Relaxed crystal structures

Hf5Al4 (P63/mcm), relaxed in r2SCAN:
{"group": "P6_3/mcm", "cell": {"a": 8.307, "c": 5.755}, "sites": [["Hf", "4d", "1/3", "2/3", 0], ["Hf", "6g", 0.2889, 0, 0.25], ["Al", "6g", 0.6269, 0, 0.25], ["Al", "2b", 0, 0, 0]]}

Hf5CuAl3 (P63/mcm), relaxed in r2SCAN:
{"group": "P6_3/mcm", "cell": {"a": 8.269, "c": 5.743}, "sites": [["Hf", "4d", "1/3", "2/3", 0], ["Hf", "6g", 0.2774, 0, 0.25], ["Al", "6g", 0.6221, 0, 0.25], ["Cu", "2b", 0, 0, 0]]}

Hf5ZrTi3 (P63/mcm), relaxed in r2SCAN:
{"group": "P6_3/mcm", "cell": {"a": 8.429, "c": 6.071}, "sites": [["Hf", "4d", "1/3", "2/3", 0], ["Hf", "6g", 0.3347, 0, 0.25], ["Ti", "6g", 0.665, 0, 0.25], ["Zr", "2b", 0, 0, 0]]}

Hf5Zr4 (P63/mcm), relaxed in r2SCAN:
{"group": "P6_3/mcm", "cell": {"a": 8.662, "c": 6.234}, "sites": [["Hf", "4d", "1/3", "2/3", 0], ["Hf", "6g", 0.3348, 0, 0.25], ["Zr", "6g", 0.6657, 0, 0.25], ["Zr", "2b", 0, 0, 0]]}

Sc2Hf4Al3 (P63/mcm), relaxed in PBEsol:
{"group": "P6_3/mcm", "cell": {"a": 8.341, "c": 5.866}, "sites": [["Sc", "4d", "1/3", "2/3", 0], ["Hf", "6g", 0.3312, 0, 0.25], ["Al", "6g", 0.6668, 0, 0.25], ["Hf", "2b", 0, 0, 0]]}

Hf5Ti4 (P63/mcm), relaxed in r2SCAN:
{"group": "P6_3/mcm", "cell": {"a": 8.339, "c": 5.974}, "sites": [["Hf", "4d", "1/3", "2/3", 0], ["Hf", "6g", 0.3264, 0, 0.25], ["Ti", "6g", 0.6673, 0, 0.25], ["Ti", "2b", 0, 0, 0]]}

Sc2Hf4Ta3 (P63/mcm), relaxed in PBEsol:
{"group": "P6_3/mcm", "cell": {"a": 8.406, "c": 5.963}, "sites": [["Sc", "4d", "1/3", "2/3", 0], ["Hf", "6g", 0.3341, 0, 0.25], ["Ta", "6g", 0.673, 0, 0.25], ["Hf", "2b", 0, 0, 0]]}

Hf5Zr3Ti (P63/mcm), relaxed in r2SCAN:
{"group": "P6_3/mcm", "cell": {"a": 8.577, "c": 6.147}, "sites": [["Hf", "4d", "1/3", "2/3", 0], ["Hf", "6g", 0.3303, 0, 0.25], ["Zr", "6g", 0.67, 0, 0.25], ["Ti", "2b", 0, 0, 0]]}

Hf3Nb2Al3N (P63/mcm), relaxed in r2SCAN:
{"group": "P6_3/mcm", "cell": {"a": 7.986, "c": 5.435}, "sites": [["Nb", "4d", "1/3", "2/3", 0], ["Hf", "6g", 0.229, 0, 0.25], ["Al", "6g", 0.5886, 0, 0.25], ["N", "2b", 0, 0, 0]]}

Hf3Nb2Al3N (P63/mcm), relaxed in PBEsol:
{"group": "P6_3/mcm", "cell": {"a": 7.975, "c": 5.337}, "sites": [["Nb", "4d", "1/3", "2/3", 0], ["Hf", "6g", 0.2285, 0, 0.25], ["Al", "6g", 0.589, 0, 0.25], ["N", "2b", 0, 0, 0]]}
